Relaxed structures: Fm-3m Cu(100) on Fm-3m ErAs(100)

5 cells of Cu(100) on 2 of ErAs(100), with [031] along [001]; the film is strained by +1.7% and +1.7% in the plane and −2.5% along its normal. The learned potential PET-MAD placed the film on the substrate, for up to three pairs of terminations. DFT then relaxed up to 6 Å on each side of the interface, with the rest of the substrate held and the rest of the film rigid, and the same atoms of each slab alone.

The interface (As10Cu35Er10), relaxed in r2SCAN+rVV10:
55
Lattice="4.0578 4.0578 0 -4.0578 4.0578 0 0 0 38.4" pbc="T T F"
As -2.031 2.033 7.055
As 2.027 2.033 7.055
Er -0.004 0.005 7.202
Er -0.004 4.063 7.202
Er -2.031 2.031 10.005
Er 2.027 2.031 10.005
As -0.004 4.06 10.037
As 4.054 4.06 10.037
Er 0 0 12.928
As -2.029 2.029 12.928
As 2.029 2.029 12.928
Er 0 4.058 12.928
Er -2.028 2.027 15.789
As 0.001 4.056 15.778
Er -2.028 6.085 15.789
As 0.001 8.114 15.792
Er 0.002 4.053 18.557
Er 0.002 8.113 18.61
As -2.026 6.083 18.731
As 2.03 6.082 18.731
Cu 0.803 2.36 20.909
Cu -1.683 3.25 20.91
Cu 1.694 4.846 20.909
Cu -0.794 5.736 20.91
Cu 0.006 8.105 21.288
Cu 0.006 4.048 22.597
Cu -0.816 1.677 22.746
Cu 2.376 3.226 22.747
Cu -2.365 4.87 22.747
Cu 0.827 6.418 22.747
Cu 0.006 8.105 24.445
Cu 0.805 2.43 24.465
Cu -1.612 3.248 24.465
Cu 1.623 4.847 24.465
Cu -0.794 5.665 24.465
Cu -0.806 1.613 26.198
Cu 2.44 3.236 26.198
Cu 0.006 4.047 26.198
Cu -2.429 4.859 26.198
Cu 0.817 6.482 26.198
Cu 0.817 2.424 27.906
Cu -1.618 3.236 27.906
Cu 1.629 4.859 27.906
Cu -0.806 5.67 27.906
Cu 0.006 8.105 27.906
Cu -0.808 1.611 29.645
Cu 2.439 3.234 29.645
Cu 0.004 4.045 29.645
Cu -2.431 4.857 29.645
Cu 0.815 6.48 29.645
Cu 0.816 2.421 31.32
Cu -1.619 3.233 31.32
Cu 1.628 4.856 31.32
Cu -0.807 5.668 31.32
Cu 0.004 8.102 31.32

The strained slab of Fm-3m Cu(100) alone (Cu35), relaxed in r2SCAN+rVV10:
35
Lattice="4.0578 4.0578 0 -4.0578 4.0578 0 0 0 24" pbc="T T F"
Cu 0.822 2.418 6.847
Cu -1.612 3.23 6.847
Cu 1.634 4.852 6.847
Cu -0.8 5.665 6.847
Cu 0.011 8.099 6.847
Cu -0.801 1.606 8.53
Cu 2.445 3.229 8.53
Cu 0.011 4.041 8.53
Cu -2.424 4.853 8.53
Cu 0.823 6.476 8.53
Cu 0.823 2.418 10.268
Cu -1.612 3.23 10.268
Cu 1.635 4.852 10.268
Cu -0.8 5.664 10.268
Cu 0.011 8.099 10.268
Cu -0.8 1.606 12.001
Cu 2.446 3.23 12.001
Cu 0.012 4.041 12.001
Cu -2.423 4.853 12.001
Cu 0.823 6.476 12.001
Cu 0.823 2.418 13.709
Cu -1.612 3.23 13.709
Cu 1.634 4.853 13.709
Cu -0.8 5.664 13.709
Cu 0.011 8.099 13.709
Cu -0.802 1.604 15.448
Cu 2.445 3.227 15.448
Cu 0.01 4.039 15.448
Cu -2.425 4.851 15.448
Cu 0.821 6.474 15.448
Cu 0.822 2.415 17.123
Cu -1.613 3.227 17.123
Cu 1.634 4.85 17.123
Cu -0.801 5.661 17.123
Cu 0.01 8.096 17.123
